Relaxed crystal structures

BiSb3O9 (P21/m), relaxed in r2SCAN+rVV10:
{"group": "P2_1/m", "cell": {"a": 5.442, "b": 7.49, "c": 8.04, "beta": 93.77}, "sites": [["Bi", "2e", 0.0441, 0.25, 0.4334], ["Sb", "2a", 0, 0, 0], ["Sb", "4f", 0.4706, 0.0051, 0.7001], ["O", "2e", 0.1078, 0.25, 0.9898], ["O", "2e", 0.3508, 0.25, 0.6631], ["O", "2e", 0.4194, 0.25, 0.3061], ["O", "4f", 0.1496, 0.556, 0.7817], ["O", "4f", 0.272, 0.5361, 0.4714], ["O", "4f", 0.3175, 0.5632, 0.1137]]}

Bi2O2S (I4/mmm), relaxed in r2SCAN+rVV10:
{"group": "I4/mmm", "cell": {"a": 3.825, "c": 11.948}, "sites": [["Bi", "4e", 0, 0, 0.3567], ["O", "4d", 0, 0.5, 0.25], ["S", "2a", 0, 0, 0]]}

Ag25Bi3O18 (P-3), relaxed in r2SCAN+rVV10:
{"group": "P-3", "cell": {"a": 11.553, "c": 6.188}, "sites": [["Ag", "1a", 0, 0, 0], ["Ag", "3e", 0.5, 0, 0], ["Ag", "3f", 0.5, 0, 0.5], ["Ag", "6g", 0.0153, 0.2656, 0.155], ["Ag", "6g", 0.0531, 0.7445, 0.3351], ["Ag", "6g", 0.2327, 0.483, 0.7439], ["Bi", "1b", 0, 0, 0.5], ["Bi", "2d", "1/3", "2/3", 0.2231], ["O", "6g", 0.0732, 0.1719, 0.7043], ["O", "6g", 0.1549, 0.4621, 0.0569], ["O", "6g", 0.1845, 0.6728, 0.4417]]}

Na25Bi3O18 (P-3), relaxed in r2SCAN+rVV10:
{"group": "P-3", "cell": {"a": 12.03, "c": 5.663}, "sites": [["Na", "1a", 0, 0, 0], ["Na", "3e", 0.5, 0, 0], ["Na", "3f", 0.5, 0, 0.5], ["Na", "6g", 0.0332, 0.226, 0.1202], ["Na", "6g", 0.1329, 0.7977, 0.5108], ["Na", "6g", 0.2257, 0.499, 0.9752], ["Bi", "1b", 0, 0, 0.5], ["Bi", "2d", "1/3", "2/3", 0.5159], ["O", "6g", 0.0265, 0.1564, 0.7269], ["O", "6g", 0.1031, 0.4154, 0.2729], ["O", "6g", 0.1721, 0.6182, 0.7295]]}

Ba5Bi3O (I4/mcm), relaxed in r2SCAN+rVV10:
{"group": "I4/mcm", "cell": {"a": 9.3, "c": 15.952}, "sites": [["Ba", "4c", 0, 0, 0], ["Ba", "16l", 0.1508, 0.6508, 0.1538], ["Bi", "4a", 0, 0, 0.25], ["Bi", "8h", 0.3625, 0.8625, 0], ["O", "4b", 0, 0.5, 0.25]]}

Ba5Bi3O (Pnma), relaxed in r2SCAN+rVV10:
{"group": "Pnma", "cell": {"a": 13.677, "b": 10.963, "c": 9.567}, "sites": [["Ba", "8d", 0.0668, 0.0536, 0.6933], ["Ba", "4c", 0.23, 0.25, 0.3212], ["Ba", "4c", 0.2794, 0.25, 0.8543], ["Ba", "4c", 0.0058, 0.25, 0.0257], ["Bi", "8d", 0.174, 0.9862, 0.077], ["Bi", "4c", 0.9782, 0.25, 0.4056], ["O", "4c", 0.1001, 0.25, 0.8061]]}
